Relaxed crystal structures

K4MgMo3O12 (P-1), relaxed in r2SCAN:
{"group": "P-1", "cell": {"a": 7.75, "b": 9.885, "c": 9.988, "alpha": 92.94, "beta": 106.49, "gamma": 105.93}, "sites": [["K", "1a", 0, 0, 0], ["K", "1d", 0.5, 0, 0], ["K", "2i", 0.1459, 0.5654, 0.885], ["K", "2i", 0.248, 0.5268, 0.4726], ["K", "2i", 0.2811, 0.2383, 0.7763], ["Mg", "2i", 0.3386, 0.1205, 0.4505], ["Mo", "2i", 0.1169, 0.8506, 0.6113], ["Mo", "2i", 0.2615, 0.8126, 0.2541], ["Mo", "2i", 0.3801, 0.3574, 0.1895], ["O", "2i", 0.0543, 0.6945, 0.2689], ["O", "2i", 0.1061, 0.6732, 0.6303], ["O", "2i", 0.1113, 0.1487, 0.4947], ["O", "2i", 0.1738, 0.9466, 0.779], ["O", "2i", 0.201, 0.4381, 0.1373], ["O", "2i", 0.2543, 0.9917, 0.2684], ["O", "2i", 0.298, 0.9251, 0.5345], ["O", "2i", 0.272, 0.7824, 0.083], ["O", "2i", 0.344, 0.2171, 0.0575], ["O", "2i", 0.385, 0.3002, 0.358], ["O", "2i", 0.4022, 0.5129, 0.7846], ["O", "2i", 0.4641, 0.7785, 0.3692]]}

La2MgSnO6 (P21/c), relaxed in PBE0:
{"group": "P2_1/c", "cell": {"a": 5.621, "b": 5.74, "c": 9.781, "beta": 124.93}, "sites": [["La", "4e", 0.2379, 0.0446, 0.7496], ["Mg", "2a", 0, 0, 0], ["Sn", "2d", 0.5, 0, 0.5], ["O", "4e", 0.1594, 0.2044, 0.4507], ["O", "4e", 0.2458, 0.7091, 0.4493], ["O", "4e", 0.3458, 0.0292, 0.2523]]}

Mg2CdWO6 (R3), relaxed in r2SCAN:
{"group": "R3", "cell": {"a": 5.258, "c": 14.217}, "sites": [["Mg", "3a", 0, 0, 0], ["Mg", "3a", 0, 0, 0.4986], ["Cd", "3a", 0, 0, 0.2198], ["W", "3a", 0, 0, 0.7012], ["O", "9b", 0.0111, 0.6533, 0.4287], ["O", "9b", 0.0319, 0.2948, 0.6069]]}

Mg2CdWO6 (P21), relaxed in r2SCAN:
{"group": "P2_1", "cell": {"a": 5.222, "b": 5.405, "c": 7.667, "beta": 89.94}, "sites": [["Cd", "2a", 0.7358, 0.05, -0.0007], ["Mg", "2a", 0.7509, 0.949, 0.5096], ["Mg", "2a", 0.2482, -0.0005, 0.2551], ["W", "2a", 0.2505, 0.0006, 0.7397], ["O", "2a", 0.8463, 0.4589, 0.015], ["O", "2a", 0.6236, 0.566, 0.4915], ["O", "2a", 0.4257, 0.3019, 0.8035], ["O", "2a", 0.0814, 0.7028, 0.6711], ["O", "2a", 0.4399, 0.3222, 0.213], ["O", "2a", 0.0516, 0.6813, 0.3153]]}
